Computed properties of V2SSe2 (P-3m1)

The formula and the starting structure were drawn at random, so another structure may well be more stable.

How was it computed?
Structure relaxed by PBE+D3(BJ) in the program VASP. Also run on that structure: all-electron LDA (VWN) (FLEUR).

Computing times, on virtual CPUs of a shared server
Method | k-points | One run
PBE+D3(BJ) (VASP) | 11×11×4 | not given
LDA (VWN) (FLEUR) | 11×11×4 | 7 min on 8 CPUs
rSCAN (VASP) | 11×11×4 | not given
One run is the wall time to compute the 5-atom cell from scratch, at fixed geometry with those k-points, plus any analysis of its bands, orbitals and charges, which differs between methods.

A machine-learned potential finds that this structure, once disturbed, distorts and gains at least 496 meV per atom. The density of states is a broadened average over interpolated bands, and can be 20% or more from the value at the Fermi level itself. The formation energy's elemental references include the S8 molecule. Bulk V2SSe2 was computed with parallel spins. At its relaxed geometry under PBE+D3(BJ), one antiparallel start ends about 165 meV per magnetic atom higher, and no other order was tried.

What does the calculation predict?
Method | Formation energy (eV/atom) | Spin moment per atom (μB) | Volume per atom (Å³) | Density of states at E_F (states/eV per atom)
PBE+D3(BJ) | −0.390 | 0.80 | 22.67 | 0.66
LDA (VWN) | n/a | 0.77 | n/a | 0.86

It has no band gap in PBE+D3(BJ), and the states at the Fermi level are mainly V d.

Where are the atoms?
The crystal is trigonal (P-3m1). Its primitive cell in extended XYZ format, in Å:
5
Lattice="3.6847 0 0 -1.8424 3.1911 0 0 0 9.6411" pbc="T T T"
S 0 0 4.821
V 0 0 6.985
V 0 0 2.656
Se 0 2.127 8.159
Se 1.842 1.064 1.482